Relaxed surfaces of HgCdS4Mg2 (Pmm2)

Miller indices refer to the conventional cell with roughly a = 4.1 Å, b = 8.2 Å, c = 5.7 Å. A slab's termination, or an adsorbate's site, needn't be the most stable one. Unless it was free, the lattice is the bulk crystal's, which may come from another functional.

A (001) slab (6 Cd, 6 Hg, 12 Mg and 24 S atoms), relaxed in r2SCAN with the first 28 atoms held:
48
Lattice="8.1991 0 0 0 8.2064 0 0 0 31.6046" pbc="T T F"
S 0 2.052 11.404
S 4.1 2.052 11.425
S 0 6.155 11.404
S 4.1 6.155 11.425
Hg 0 0 12.944
Cd 4.1 0 12.925
Hg 0 4.103 12.944
Cd 4.1 4.103 12.925
S 2.07 0 14.457
S 6.129 0 14.457
S 2.07 4.103 14.457
S 6.129 4.103 14.457
Mg 2.055 2.052 15.803
Mg 6.145 2.052 15.803
Mg 2.055 6.155 15.803
Mg 6.145 6.155 15.803
S 0 2.052 17.139
S 0 6.155 17.139
S 4.1 2.052 17.161
S 4.1 6.155 17.161
Hg 0 0 18.68
Cd 4.1 0 18.66
Hg 0 4.103 18.68
Cd 4.1 4.103 18.66
S 2.07 0 20.192
S 6.129 0 20.192
S 2.07 4.103 20.192
S 6.129 4.103 20.192
Cd 4.1 0 8.349
Hg 0 4.103 8.424
S 1.802 0 8.684
S 6.397 0 8.684
S 2.306 4.103 8.673
S 5.894 4.103 8.673
Mg 2.054 2.044 10.058
Mg 6.145 2.044 10.058
Mg 2.054 6.162 10.058
Mg 6.145 6.162 10.058
Mg 2.055 2.048 21.548
Mg 6.144 2.048 21.548
Mg 2.055 6.158 21.548
Mg 6.144 6.158 21.548
S 4.1 1.803 22.922
S 0 2.305 22.934
S 0 5.902 22.934
S 4.1 6.404 22.922
Hg 0 0 23.193
Cd 4.1 4.103 23.239

A (010) slab (4 Cd, 4 Hg, 8 Mg and 16 S atoms), relaxed in r2SCAN:
32
Lattice="4.1032 0 0 0 11.4702 0 0 0 30.7783" pbc="T T F"
S 2.052 9.895 7.087
Hg 0 11.001 7.696
S 0 7.15 9.061
Mg 2.052 8.416 9.098
S 0 1.625 9.225
Mg 2.052 2.742 9.736
Cd 0 5.922 11.174
S 2.052 9.976 11.162
Cd 0 11.438 11.329
S 2.052 4.367 11.44
S 0 1.579 13.299
S 0 7.346 13.308
Mg 2.052 8.686 13.259
Mg 2.052 2.942 13.431
Hg 0 5.835 15.344
S 2.052 10.024 15.314
Hg 0 0.1 15.434
S 2.052 4.289 15.464
Mg 2.052 8.677 17.347
S 0 1.611 17.47
Mg 2.052 2.951 17.52
S 0 7.314 17.479
S 2.052 10.102 19.338
Cd 0 5.703 19.449
Cd 0 0.187 19.604
S 2.052 4.241 19.616
Mg 2.052 8.477 21.042
S 0 7.36 21.553
S 0 1.415 21.717
Mg 2.052 2.681 21.68
Hg 0 5.266 23.082
S 2.052 4.159 23.691

A (001) slab (3 Cd, 3 Hg, 6 Mg and 12 S atoms), relaxed in r2SCAN with the first 11 atoms held:
24
Lattice="4.1032 0 0 0 8.1991 0 0 0 30.0723" pbc="T T F"
Hg 0 0 11.412
S 0 2.07 12.925
S 0 6.129 12.925
Mg 2.052 2.055 14.27
Mg 2.052 6.145 14.27
S 2.052 0 15.606
S 2.052 4.1 15.628
Hg 0 0 17.147
Cd 0 4.1 17.128
S 0 2.07 18.66
S 0 6.129 18.66
S 0 1.066 7.229
S 0 7.133 7.229
Mg 2.052 1.811 8.476
Mg 2.052 6.388 8.476
S 2.052 4.1 9.592
S 2.052 0 10.059
Cd 0 4.1 11.291
Mg 2.052 1.904 19.995
Mg 2.052 6.295 19.995
S 2.052 0 21.418
S 2.052 4.1 21.351
Cd 0 4.1 22.73
Hg 0 0 23.336

A (100) slab (3 Cd, 3 Hg, 6 Mg and 12 S atoms), relaxed in r2SCAN with the first 8 atoms held:
24
Lattice="5.7351 0 0 0 8.1991 0 0 0 24.6379" pbc="T T F"
S 4.201 0 11.293
Mg 2.866 2.055 11.293
S 4.223 4.1 11.293
Mg 2.866 6.145 11.293
Hg 0.007 0 13.345
S 1.52 2.07 13.345
Cd 5.723 4.1 13.345
S 1.52 6.129 13.345
S 4.251 0 6.98
S 4.294 4.1 7.085
Mg 3.197 2.054 7.577
Mg 3.197 6.145 7.577
Hg 5.613 0 9.103
Cd 5.705 4.1 9.178
S 1.482 2.043 9.268
S 1.482 6.156 9.268
S 4.184 0 15.396
Mg 2.846 2.046 15.445
S 4.18 4.1 15.368
Mg 2.846 6.154 15.445
Hg 0.428 0 16.98
Cd 0.316 4.1 16.993
S 1.594 2.082 17.532
S 1.594 6.117 17.532

A (122) slab (6 Cd, 6 Hg, 12 Mg and 24 S atoms), relaxed in r2SCAN with the first 16 atoms held:
48
Lattice="10.0058 0 0 3.2872 9.4567 0 0 0 24.7178" pbc="T T F"
S 4.226 1.228 11.284
Mg 6.68 1.199 11.335
Hg 10.002 3.558 11.344
Mg 3.328 5.924 11.34
S 10.885 5.965 11.268
Cd 6.653 8.294 11.331
S 7.438 3.531 11.391
S 4.112 8.248 11.411
S 7.598 0.069 13.307
S 4.226 4.789 13.323
Mg 0.041 0.028 13.379
S 0.825 2.352 13.45
Cd 3.366 2.398 13.37
Mg 6.68 4.759 13.374
S 7.438 7.092 13.43
Hg 10.002 7.118 13.383
S 4.165 8.294 7.028
S 7.509 3.581 7.104
S 4.024 1.229 7.22
S 10.616 5.958 7.21
Cd 6.418 1.462 7.674
Mg 9.797 3.778 7.684
Hg 2.994 6.222 7.679
Mg 6.454 8.527 7.662
Cd 6.657 4.678 9.206
Hg 3.343 9.345 9.175
S 0.888 2.345 9.257
Mg 3.335 2.361 9.253
S 7.509 7.088 9.263
Mg 9.962 7.095 9.259
S 4.118 4.686 9.375
S 10.764 9.41 9.37
S 7.594 3.621 15.346
S 4.233 8.322 15.346
S 4.221 1.182 15.437
Mg 6.691 8.333 15.446
Mg 10.041 3.576 15.468
Cd 3.405 5.912 15.488
S 10.86 5.887 15.469
Hg 6.829 1.174 15.563
Cd 9.893 0.367 17.046
Mg 3.211 2.642 17.044
Hg 6.466 5.187 17.03
Mg 9.852 7.397 17.028
S 0.887 2.549 17.497
S 7.529 7.341 17.501
S 4.126 4.76 17.621
S 7.543 0.007 17.68
